Relaxed structures: Immm RbO(011) on I41/amd ScVO4(101)

5 cells of RbO(011) on 3 of ScVO4(101), with [01-1] along [10-1]; the film is strained by −0.9% and −1.8% in the plane and +1.2% along its normal. The learned potential PET-MAD placed the film on the substrate, for up to three pairs of terminations. DFT then relaxed up to 6 Å on each side of the interface, with the rest of the substrate held and the rest of the film rigid, and the same atoms of each slab alone.

The interface (136 O, 40 Rb, 24 Sc and 24 V atoms), relaxed in r2SCAN+rVV10:
224
Lattice="7.3299 5.4402 0 -9.7215 5.4402 0 0 0 50.4" pbc="T T F"
O -0.116 2.417 7.616
O -7.45 4.631 7.619
O -1.766 4.631 7.619
O 3.918 4.631 7.619
O -4.153 7.858 7.616
O 1.531 7.858 7.616
Sc 1.305 0.971 7.861
Sc -2.733 6.411 7.861
Sc 2.951 6.411 7.861
O -4.448 5.14 8.13
O 1.235 5.14 8.13
O 6.919 5.14 8.13
O -2.812 2.129 8.314
O -6.85 7.569 8.314
O -1.166 7.569 8.314
V -1.431 3.157 8.384
V 4.252 3.157 8.384
V 0.215 8.597 8.384
V -4.346 5.213 9.776
V 1.338 5.213 9.776
V 7.021 5.213 9.776
O 1.099 0.815 9.867
O -2.939 6.256 9.867
O 2.745 6.256 9.867
O -1.292 3.26 10.115
O 4.392 3.26 10.115
O 0.354 8.7 10.115
O -4.168 3.7 10.528
O 1.516 3.7 10.528
O -5.741 5.824 10.53
O -0.058 5.824 10.53
O 5.626 5.824 10.53
O -2.522 9.14 10.528
Sc -3.075 1.938 10.841
Sc 2.608 1.938 10.841
Sc -1.429 7.378 10.841
Sc -6.004 3.981 11.943
Sc -0.32 3.982 11.943
Sc 5.363 3.982 11.943
O 0.699 2.161 12.314
O -7.452 5.482 12.314
O -1.768 5.482 12.314
O 3.916 5.482 12.314
O -3.339 7.601 12.314
O 2.345 7.601 12.314
O -2.133 2.635 12.544
O 3.551 2.635 12.544
O -0.487 8.075 12.544
O -4.505 5.093 13.031
O 1.179 5.093 13.031
O 6.862 5.093 13.031
V 0.901 0.668 13.097
V -3.137 6.109 13.097
V 2.547 6.109 13.097
V -1.941 2.778 14.232
V 3.743 2.778 14.232
V -0.295 8.218 14.232
O -6.257 3.793 14.298
O -0.573 3.793 14.298
O 5.111 3.793 14.298
O 1.092 0.811 14.785
O -2.945 6.251 14.785
O 2.739 6.251 14.785
O -1.75 1.29 15.043
O -3.309 3.392 15.043
O 2.374 3.392 15.043
O -5.787 6.731 15.043
O -0.103 6.731 15.043
O -1.663 8.832 15.043
Sc -4.783 4.887 15.367
Sc 0.901 4.887 15.367
Sc 6.584 4.887 15.367
Sc 2.096 1.556 16.502
Sc -1.941 6.996 16.502
Sc 3.743 6.996 16.502
O -5.061 3.051 16.826
O 0.623 3.051 16.826
O -6.621 5.152 16.826
O -0.937 5.152 16.826
O 4.747 5.153 16.826
O -3.415 8.491 16.826
O 0.259 0.192 17.084
O -3.779 5.632 17.084
O 1.905 5.632 17.084
O -2.114 2.65 17.571
O 3.57 2.65 17.571
V -6.429 3.665 17.637
V -0.745 3.665 17.637
V 4.938 3.665 17.637
O -0.468 8.09 17.571
V 0.45 0.334 18.772
O 1.818 1.35 18.838
V -3.587 5.774 18.772
V 2.096 5.774 18.772
O -2.219 6.79 18.838
O 3.465 6.79 18.838
O -6.261 3.786 19.335
O -0.581 3.792 19.334
O 5.086 3.775 19.341
O -0.941 0.936 19.551
O -3.405 4.276 19.573
O 2.288 4.28 19.554
O -4.963 6.391 19.553
O 0.715 6.383 19.573
O -1.768 9.709 19.551
Sc -2.368 2.455 19.987
Sc 3.331 2.472 19.962
Sc -0.728 7.903 19.988
Sc -5.243 4.51 20.988
Sc 6.069 4.504 20.966
Sc 0.408 4.556 20.987
O -4.209 2.714 21.394
O 1.504 2.754 21.367
O 4.684 6.042 21.393
O -6.65 6.081 21.367
O -1.013 6.066 21.394
O -2.582 8.174 21.392
O -1.256 3.185 21.724
O 4.33 3.213 21.749
O 0.292 8.755 21.725
O 0.253 0.187 21.98
O 1.873 5.612 22.05
V 1.667 1.237 22.101
O -3.808 5.607 22.05
V -2.442 6.641 22.153
V 3.258 6.62 22.153
V -1.182 3.26 23.462
V 4.391 3.258 23.496
V 0.385 8.804 23.463
O 1.743 1.293 23.767
O -5.571 4.318 23.784
O 0.129 4.298 23.785
O 5.765 4.279 23.77
O -2.329 6.742 23.814
O 3.387 6.7 23.814
Sc 0.014 0.011 23.968
O -2.578 3.926 24.095
O 0.619 7.275 24.097
O 3.046 3.954 24.232
O -5.055 7.21 24.233
O -0.939 1.772 24.278
Sc -3.942 5.446 24.34
Sc 1.681 5.53 24.341
O -0.969 9.468 24.28
Rb -3.37 2.243 26.188
Rb -1.216 6.98 26.19
Rb 1.167 2.888 26.305
O -3.857 5.207 26.335
Rb -6.615 5.704 26.309
O 1.481 5.676 26.338
Rb -3.885 9.75 26.762
O -1.043 1.62 27.366
O -5.988 8.199 27.43
O -1.127 9.386 27.369
O -4.348 4.492 27.525
O 0.656 5.398 27.526
O -1.997 1.153 28.418
O -1.85 8.609 28.422
Rb -1.623 3.931 28.528
O -6.832 7.574 28.482
Rb 0.92 8.161 28.518
Rb 3.079 4.915 28.773
Rb -4.116 6.947 28.776
Rb -8.994 5.963 29.024
Rb -4.386 4.325 31.203
Rb 0.488 5.418 31.202
Rb 5.351 6.492 31.183
Rb -6.809 7.59 31.218
Rb -1.946 8.666 31.184
O 0.683 0.511 31.741
O -1.74 3.775 31.741
O 3.136 4.863 31.741
O -4.162 7.039 31.741
O 0.714 8.127 31.741
O -2.506 3.172 32.898
O 2.37 4.26 32.898
O -4.929 6.436 32.898
O -0.053 7.524 32.898
O -2.475 10.789 32.898
Rb 0.139 2.628 33.461
Rb -7.16 4.804 33.461
Rb -2.284 5.892 33.461
Rb 2.592 6.98 33.461
Rb -4.707 9.156 33.461
Rb -2.57 3.127 35.775
Rb 2.306 4.215 35.775
Rb -4.993 6.391 35.775
Rb -0.116 7.479 35.775
Rb -2.539 10.743 35.775
O 0.074 2.59 36.336
O 4.95 3.678 36.336
O -7.225 4.766 36.336
O -2.349 5.854 36.336
O 2.528 6.942 36.336
O -0.693 1.987 37.493
O -3.115 5.252 37.493
O 1.761 6.34 37.493
O -5.538 8.516 37.493
O -0.662 9.604 37.493
Rb -5.346 3.619 38.057
Rb -0.47 4.707 38.057
Rb 4.406 5.795 38.057
Rb -7.769 6.883 38.057
Rb -2.893 7.971 38.057
Rb -0.759 1.947 40.371
Rb -3.182 5.212 40.371
Rb 1.695 6.3 40.371
Rb -5.604 8.476 40.371
Rb -0.728 9.564 40.371
O -5.399 3.57 40.946
O -0.523 4.658 40.946
O 4.354 5.746 40.946
O -7.822 6.834 40.946
O -2.945 7.922 40.946
O -1.328 4.061 42.08
O 3.548 5.15 42.08
O -8.627 6.237 42.08
O -3.751 7.326 42.08
O 1.126 8.414 42.08
Rb -3.553 2.405 42.672
Rb 1.324 3.493 42.672
Rb -5.975 5.67 42.672
Rb -1.099 6.758 42.672
Rb -3.522 10.022 42.672

The strained slab of Immm RbO(011) alone (40 O and 40 Rb atoms), relaxed in r2SCAN+rVV10:
80
Lattice="7.3299 5.4402 0 -9.7215 5.4402 0 0 0 30.24" pbc="T T F"
Rb -3.731 2.298 7.071
Rb 1.147 3.387 7.072
Rb 6.022 4.475 7.069
Rb -6.153 5.565 7.072
Rb -1.278 6.651 7.071
O -1.076 1.737 7.685
O 3.802 2.827 7.687
O -3.5 5.001 7.685
O 1.377 6.089 7.686
O -1.046 9.354 7.684
O -1.916 1.113 8.77
O 2.961 2.203 8.772
O -4.34 4.378 8.771
O 0.537 5.466 8.771
O -1.886 8.73 8.769
Rb 0.762 0.57 9.38
Rb -1.661 3.834 9.38
Rb 3.216 4.924 9.383
Rb -4.082 7.098 9.383
Rb 0.793 8.187 9.38
Rb -1.949 1.09 11.688
Rb 2.928 2.178 11.687
Rb -4.371 4.354 11.687
Rb 0.505 5.442 11.687
Rb -1.917 8.706 11.688
O 0.7 0.54 12.249
O -1.723 3.804 12.249
O 3.154 4.892 12.249
O -4.145 7.068 12.249
O 0.731 8.156 12.249
O -2.489 3.201 13.406
O 2.387 4.289 13.406
O -4.912 6.465 13.406
O -0.036 7.553 13.406
O -2.458 10.817 13.406
Rb 0.156 2.656 13.969
Rb 5.032 3.744 13.969
Rb -7.143 4.832 13.969
Rb -2.267 5.92 13.969
Rb 2.609 7.008 13.969
Rb -2.553 3.156 16.283
Rb 2.323 4.244 16.283
Rb -4.976 6.42 16.283
Rb -0.099 7.508 16.283
Rb -2.522 10.772 16.283
O 0.091 2.619 16.844
O 4.967 3.707 16.844
O -7.208 4.795 16.844
O -2.332 5.883 16.844
O 2.545 6.971 16.844
O -0.675 2.016 18.001
O -3.098 5.28 18.001
O 1.778 6.368 18.001
O -5.521 8.544 18.001
O -0.644 9.632 18.001
Rb 1.97 1.472 18.564
Rb -5.329 3.647 18.564
Rb -0.453 4.736 18.564
Rb 4.423 5.824 18.564
Rb -2.876 8 18.564
Rb -0.742 1.976 20.879
Rb -3.165 5.24 20.879
Rb 1.712 6.328 20.879
Rb -5.587 8.504 20.879
Rb -0.711 9.592 20.879
O 1.917 1.423 21.453
O -5.382 3.599 21.453
O -0.506 4.687 21.453
O 4.371 5.775 21.453
O -2.928 7.951 21.453
O 1.112 0.826 22.587
O -1.311 4.09 22.587
O 3.565 5.178 22.587
O -3.734 7.354 22.587
O 1.143 8.442 22.587
Rb -3.536 2.434 23.18
Rb 1.341 3.522 23.18
Rb -5.958 5.698 23.18
Rb -1.082 6.786 23.18
Rb -3.505 10.05 23.18
